Relaxed crystal structures

LiV2F5 (Imm2), relaxed in r2SCAN+U:
{"group": "Imm2", "cell": {"a": 3.193, "b": 12.022, "c": 4.817}, "sites": [["Li", "2b", 0, 0.5, 0.068], ["V", "4d", 0, 0.1528, 0.043], ["F", "4d", 0, 0.296, 0.2921], ["F", "4d", 0, 0.3938, 0.7873], ["F", "2a", 0, 0, 0.8057]]}

NaV2F5 (Imm2), relaxed in r2SCAN+U:
{"group": "Imm2", "cell": {"a": 3.283, "b": 11.753, "c": 5.197}, "sites": [["Na", "2b", 0, 0.5, 0.049], ["V", "4d", 0, 0.1604, 0.0054], ["F", "4d", 0, 0.3068, 0.25], ["F", "4d", 0, 0.38, 0.7284], ["F", "2a", 0, 0, 0.8292]]}

NaV2F5 (Imm2), relaxed in r2SCAN+U:
{"group": "Imm2", "cell": {"a": 5.697, "b": 8.72, "c": 5.194}, "sites": [["Na", "2a", 0, 0, 0.56], ["V", "4d", 0, 0.2252, 0.0095], ["F", "2a", 0, 0, 0.1343], ["F", "8e", 0.2563, 0.3227, 0.228]]}

KV2F5 (Imm2), relaxed in r2SCAN+U:
{"group": "Imm2", "cell": {"a": 5.793, "b": 8.603, "c": 5.676}, "sites": [["K", "2a", 0, 0, 0.55], ["V", "4d", 0, 0.2289, 0.0237], ["F", "2a", 0, 0, 0.0971], ["F", "8e", 0.2529, 0.2763, 0.2667]]}

NaV2F5 (I4mm), relaxed in r2SCAN+U:
{"group": "I4mm", "cell": {"a": 4.21, "c": 12.996}, "sites": [["Na", "2a", 0, 0, 0.243], ["V", "4b", 0, 0.5, -0.0054], ["F", "2a", 0, 0, -0.0036], ["F", "4b", 0, 0.5, 0.1366], ["F", "4b", 0, 0.5, 0.8527]]}

V2AsF3 (I4/mmm), relaxed in r2SCAN+U:
{"group": "I4/mmm", "cell": {"a": 4.869, "c": 7.893}, "sites": [["As", "2a", 0, 0, 0], ["F", "2b", 0, 0, 0.5], ["V", "4c", 0, 0.5, 0], ["F", "4d", 0, 0.5, 0.25]]}

AuV2F3 (I4/mmm), relaxed in r2SCAN+U:
{"group": "I4/mmm", "cell": {"a": 5.06, "c": 7.853}, "sites": [["Au", "2a", 0, 0, 0], ["F", "2b", 0, 0, 0.5], ["V", "4c", 0, 0.5, 0], ["F", "4d", 0, 0.5, 0.25]]}
